Relaxed point defects in Sr8NiRhFe6O24 (P4/mmm)

Each is one defect in a periodic cell, named by the atoms that it adds and removes. Nearby atoms may have rearranged, and its site needn't be the most stable one. Unless it was free, the lattice is the bulk crystal's, which may come from another functional.

One O vacancy (Fe12Ni2O47Rh2Sr16, net moment 54.6 μB), relaxed in r2SCAN:
79
Lattice="0 -7.7054 7.6404 -7.7054 0 7.6404 -15.4108 -15.4108 15.2808" pbc="T T T"
Fe -3.741 -3.853 3.82
O -1.899 -3.853 3.82
O -3.976 -3.853 5.679
Sr -5.778 -5.837 5.821
Sr -1.933 -5.788 5.757
Sr -5.778 -1.868 5.821
O -5.704 -7.705 7.64
Fe -3.856 -7.705 7.64
O -2.02 -7.705 7.64
Ni -0.016 -7.705 7.64
O -3.859 -5.788 7.636
Fe -3.877 -3.853 7.642
Fe -7.708 -3.853 7.655
O -5.784 -3.853 7.656
Sr -5.783 -5.772 9.539
O -7.72 -7.731 9.565
O -3.858 -7.703 9.554
O -7.708 -3.853 9.571
O -9.703 -11.558 11.461
Fe -7.853 -11.558 11.461
O -7.524 -9.74 11.461
O -3.985 -9.743 11.461
O -9.691 -7.716 11.461
Rh -7.704 -7.728 11.461
O -5.738 -7.656 11.461
Fe -3.868 -7.689 11.461
O -7.733 -5.768 11.461
O -7.641 -11.558 13.309
Sr -13.489 -13.478 13.383
Sr -9.669 -13.485 13.419
O -11.569 -11.558 13.382
Sr -13.489 -9.639 13.383
Sr -9.669 -9.631 13.419
O -11.563 -7.708 13.367
O -7.72 -7.731 13.356
O -13.409 -15.411 15.281
Fe -11.561 -15.411 15.281
O -9.726 -15.411 15.281
Ni -7.721 -15.411 15.281
O -11.564 -13.493 15.285
O -7.722 -13.393 15.29
O -13.489 -11.558 15.265
Fe -11.583 -11.558 15.279
O -9.659 -11.558 15.298
O -7.722 -9.723 15.29
O -11.564 -9.623 15.285
Sr -13.483 -13.543 17.1
Sr -13.483 -9.573 17.1
O -15.425 -15.385 17.205
O -11.563 -15.414 17.195
Sr -9.639 -13.493 17.164
O -11.681 -11.558 17.243
Sr -9.639 -9.623 17.164
O -15.347 -11.558 17.252
Fe -15.393 -19.264 19.101
O -13.474 -19.264 19.101
Fe -11.601 -19.264 19.101
O -11.564 -17.416 19.101
O -15.438 -17.348 19.101
O -13.444 -15.46 19.101
O -17.397 -15.4 19.101
Rh -15.409 -15.388 19.101
Fe -11.573 -15.427 19.101
O -15.229 -13.376 19.101
O -11.69 -13.373 19.101
O -15.414 -19.264 20.991
Sr -17.344 -17.328 21.038
O -19.268 -15.408 21.007
O -15.425 -15.385 20.997
O -15.428 -21.098 22.912
O -17.365 -19.264 22.904
Fe -15.413 -19.264 22.907
O -15.428 -17.429 22.912
O -19.27 -17.329 22.917
Sr -17.374 -21.191 24.783
O -19.275 -19.264 24.82
Sr -21.194 -17.344 24.819
Sr -17.374 -17.336 24.783
O -19.27 -21.111 26.741
